Relaxed structures: Al3Ba on amorphous HfSiO4

The learned potential PET-MAD made the oxide and the electrode by melting and quenching. DFT then relaxed the atoms toward forces of 0.1 eV/Å.

A periodic stack of oxide and electrode (Al32Ba11Hf19O76Si19), relaxed in r2SCAN:
157
Lattice="10.5 0 0 0 10.5 0 0 0 26.542" pbc="T T T"
Si 9.796 6.867 0.015
Hf 6.173 3.191 0.13
Si 2.288 7.217 0.054
O 4.468 10.39 0.189
O 5.981 6.673 0.381
O 9.491 8.462 0.406
O 9.596 0.97 0.637
O 6.715 9.136 0.612
Si 5.907 0.016 0.907
Hf 2.619 0.233 1.036
O 4.652 4.489 1.022
O 2.321 8.544 1.006
O 2.626 6.201 1.462
O 9.544 6.191 1.498
Si 6.238 7.819 1.489
O 3.294 2.064 1.642
O 0.739 3.817 1.689
Hf 2.686 3.915 1.8
O 7.158 3.97 1.784
Si 9.888 0.946 2.22
O 4.895 8.175 2.307
O 5.912 0.358 2.457
O 1.002 0.62 2.505
O 7.446 7.58 2.502
Hf 9.28 8.137 2.65
Hf 9.565 4.294 2.653
O 9.149 10.119 2.813
Hf 2.903 7.64 2.862
O 9.408 2.256 3.028
O 3.177 9.717 3.171
Si 6.601 4.379 3.279
O 5.724 5.754 3.434
O 0.923 7.923 3.458
O 5.674 3.156 3.812
O 2.761 4.085 3.78
Hf 5.201 9.885 4.041
O 7.979 4.571 4.087
O 0.022 5.171 4.136
Hf 2.017 0.454 4.352
O 3.659 6.869 4.564
Si 5.284 6.669 4.731
O 9.261 8.217 4.68
O 5.827 8.192 4.874
Si 0.339 8.21 5.002
O 3.896 0.703 5.051
O 1.467 2.192 5.083
O 6.391 0.522 5.186
Si 2.374 3.542 5.246
O 0.914 9.685 5.404
Hf 5.357 2.254 5.47
Ba 8.838 0.763 5.648
Si 0.194 5.45 5.719
O 0.717 6.996 5.99
O 3.717 3.3 6.146
O 5.772 5.833 6.061
O 1.518 4.59 6.192
O 6.899 2.99 6.502
O 9.383 5.101 6.578
Hf 7.417 4.847 6.704
Ba 3.565 5.489 7.917
Al 9.136 9.718 8.847
Ba 5.56 9.762 9.391
Al 0.623 0.106 10.284
Al 2.413 8.653 10.681
Ba 7.78 3.835 10.92
Al 8.329 0.266 11.039
Al 2.233 5.988 11.107
Al 4.729 7.192 11.836
Ba 9.583 7.618 11.969
Al 6.039 1.243 12.135
Al 10.439 1.826 12.359
Al 6.642 9.14 12.608
Al 4.037 9.932 12.64
Al 0.321 4.497 12.774
Ba 3.441 3.233 12.873
Al 1.368 10.187 12.937
Al 2.411 7.591 13.294
Al 8.438 0.489 13.613
Al 6.048 5.584 13.609
Al 8.62 4.967 14.233
Al 6.737 2.908 14.255
Al 5.49 0.28 14.729
Al 4.874 8.024 14.729
Al 9.486 2.547 14.949
Al 10.395 9.181 15.016
Al 7.702 8.919 15.26
Al 0.989 4.372 15.467
Al 9.982 6.628 15.729
Al 2.558 6.875 15.823
Al 4.739 4.949 15.856
Al 7.046 6.437 16.053
Al 7.602 1.087 16.228
Ba 1.969 1.044 16.39
Al 5.261 2.335 16.475
Al 0.814 8.261 17.417
Al 9.25 10.019 17.52
Ba 8.247 3.798 18.042
Al 8.717 7.42 18.047
Ba 5.496 9.302 17.99
Ba 2.567 4.841 18.642
Si 3.998 1.808 19.087
O 4.718 3.301 19.589
O 2.447 2.205 19.699
O 3.911 8.873 20.295
O 4.91 0.968 20.426
O 7.503 2.886 20.849
Ba 10.412 9.308 20.81
O 2.231 6.715 20.866
Si 3.604 7.562 21.134
O 4.874 6.561 21.167
Hf 5.566 2.774 21.308
O 10.323 1.873 21.469
O 1.688 4.273 21.487
Hf 1.754 2.204 21.59
O 2.087 0.186 21.716
Hf 4.008 10.306 21.85
O 8.377 0.001 22.051
Si 1.584 5.74 22.071
Hf 8.548 2.021 22.287
O 3.818 2.207 22.423
O 7.123 5.755 22.428
O 0.118 6.288 22.426
Si 5.56 5.931 22.518
O 4.96 4.407 22.572
O 3.312 8.21 22.63
O 5.934 9.61 22.634
O 8.347 8.04 22.813
Si 7.531 9.417 22.905
O 6.475 1.784 23.081
Hf 8.838 6.14 23.317
O 8.939 3.919 23.422
O 2.59 5.859 23.408
O 1.825 2.637 23.837
O 5.015 6.832 23.773
O 3.892 0.003 23.933
Si 3.415 7.199 24.02
Hf 3.811 3.512 24.084
Hf 5.724 0.588 24.475
O 9.013 1.59 24.451
O 7.479 9.854 24.527
O 0.095 9.78 24.621
Hf 2.009 10.264 24.773
Si 9.055 3.161 24.876
O 2.52 8.21 24.992
O 4.819 2.261 25.207
O 5.401 4.654 25.251
O 8.932 6.392 25.273
Si 1.407 2.887 25.416
O 10.455 3.544 25.574
Hf 9.119 10.237 25.73
O 7.838 3.578 25.809
O 3.592 6.44 25.775
O 2.608 3.866 25.863
O 1.613 1.391 26.049
O 0.843 6.667 26.134
Si 4.875 5.631 26.424
O 6.681 1.129 26.506

A periodic stack of oxide and electrode (Al32Ba11Hf19O76Si19), relaxed in r2SCAN:
157
Lattice="10.5 0 0 0 10.5 0 0 0 26.9502" pbc="T T T"
O 9.598 4.079 0.032
O 4.074 10.231 0.038
O 2.024 3.498 0.278
Si 9.035 9.332 0.358
O 8.807 0.448 0.594
Hf 7.81 4.585 0.68
O 5.722 7.965 0.734
O 1.451 0.727 0.751
O 4.345 2.194 0.97
Hf 0.464 4.876 1.107
O 2.842 8.309 1.376
O 7.321 2.594 1.567
Si 7.778 1.02 1.702
O 8.837 8.444 1.684
O 6.446 0.12 1.762
Hf 2.266 2.146 1.78
Hf 4.896 9.41 1.812
O 5.983 4.901 1.938
O 9.066 5.484 2.046
O 0.826 6.793 2.41
O 0.592 3.281 2.474
O 3.413 0.292 2.566
Hf 5.424 3.009 2.618
Si 2.187 7.635 2.704
O 8.64 0.895 3.12
O 3.482 3.378 3.154
Hf 9.268 7.155 3.167
Hf 5.481 6.177 3.53
O 3.384 6.857 3.517
O 5.255 8.597 3.63
O 1.812 8.964 3.681
O 7.295 6.92 3.756
Si 2.482 10.484 3.843
O 1.602 1.369 3.87
O 5.535 1.572 3.942
Hf 10.152 2.526 4.209
O 5.917 4.306 4.417
O 8.875 8.918 4.356
Si 8.677 0.015 4.527
O 8.377 3.291 4.522
Hf 2.734 3.287 5.057
O 9.735 6.28 5.052
O 3.373 10.273 5.162
O 9.84 0.805 5.302
Hf 6.816 8.387 5.293
O 7.255 10.465 5.321
O 0.759 3.626 5.41
Hf 3.74 8.205 5.378
Si 7.12 3.742 5.452
O 5.277 6.86 5.478
Hf 5.325 0.946 5.757
O 3.793 2.164 6.242
O 2.979 4.831 6.22
Hf 1.239 5.781 6.232
O 2.115 7.572 6.312
O 5.28 9.303 6.345
O 6.479 2.568 6.354
O 7.677 4.977 6.367
Si 8.798 6.164 6.421
O 7.999 7.572 6.673
O 9.99 5.984 7.507
Ba 10.322 9.175 7.853
Ba 4.439 3.928 8.287
Ba 10.001 5.291 10.335
Ba 5.586 8.454 10.342
Al 1.319 0.793 10.489
Al 6.622 2.286 10.621
Al 1.363 8.319 10.781
Al 9.06 1.105 10.865
Al 4.103 1.277 10.957
Al 6.175 5.085 11.002
Al 2.392 3.335 11.086
Al 3.16 5.926 11.206
Al 9.117 8.805 11.169
Al 3.034 9.659 12.293
Al 0.264 2.529 12.589
Al 4.821 3.39 12.562
Al 8.052 3.31 12.668
Al 0.224 10.243 12.845
Al 7.338 6.119 13.118
Al 1.423 6.783 13.215
Ba 6.406 0.058 13.633
Al 2.8 1.57 13.559
Al 3.97 7.479 13.614
Al 2.259 4.281 13.703
Al 9.52 7.746 13.683
Al 10.005 4.814 14.194
Al 1.821 9.158 14.754
Al 7.343 3.951 15.098
Al 4.413 3.53 15.199
Al 5.423 6.167 15.317
Al 8.07 6.637 15.661
Ba 10.03 1.438 15.769
Al 4.246 8.851 16.082
Al 3.813 1.031 16.164
Al 9.372 4.631 16.791
Ba 2.255 6.016 16.783
Al 6.203 10.475 17.021
Al 2.038 9.816 17.328
Al 6.234 7.746 17.405
Ba 9.416 8.478 18.191
Ba 5.923 4.183 18.29
Ba 2.123 2.253 19.292
O 3.246 4.82 19.37
O 0.824 5.522 19.897
Ba 4.323 9.098 20.065
O 9.078 4.183 20.498
O 9.041 6.873 20.48
O 8.586 9.702 20.535
Si 2.321 5.26 20.58
Si 9.93 5.539 20.723
O 6.334 0.578 20.921
O 6.596 3.446 20.986
Si 7.869 0.386 21.387
O 8.658 1.79 21.427
O 2.716 6.612 21.401
Si 8.128 3.337 21.499
Hf 5.238 2.058 21.651
O 2.108 4.042 21.683
Hf 8.163 8.152 21.771
O 10.362 5.514 22.276
O 6.33 7.601 22.354
O 2.744 8.914 22.491
Si 2.671 7.346 22.873
O 7.803 10.099 22.854
O 8.259 3.836 23.036
O 1.971 1.819 23.096
Si 2.502 3.334 23.116
O 4.18 3.394 23.095
O 9.456 7.833 23.165
Hf 3.051 0.162 23.51
O 6.234 1.85 23.511
Si 10.291 6.5 23.544
O 4.053 6.817 23.6
Si 5.665 6.923 23.675
O 1.36 6.922 23.778
O 6.427 5.459 23.853
O 4.907 10.023 24.067
Si 7.912 4.784 24.298
Hf 6.605 0.112 24.487
O 1.976 4.116 24.455
O 9.235 5.71 24.561
Hf 5.322 3.249 24.836
O 6.072 7.774 24.995
O 2.155 9.788 25.009
O 3.815 1.822 25.282
O 7.282 3.9 25.543
O 4.123 4.525 25.838
Si 2.495 4.517 25.975
O 6.1 1.37 26.101
O 7.768 9.013 26.251
Si 6.748 7.699 26.478
Si 4.545 1.215 26.606
O 1.633 5.758 26.595
O 7.508 6.323 26.726
O 10.468 9.004 26.693
Hf 1.868 9.535 26.867
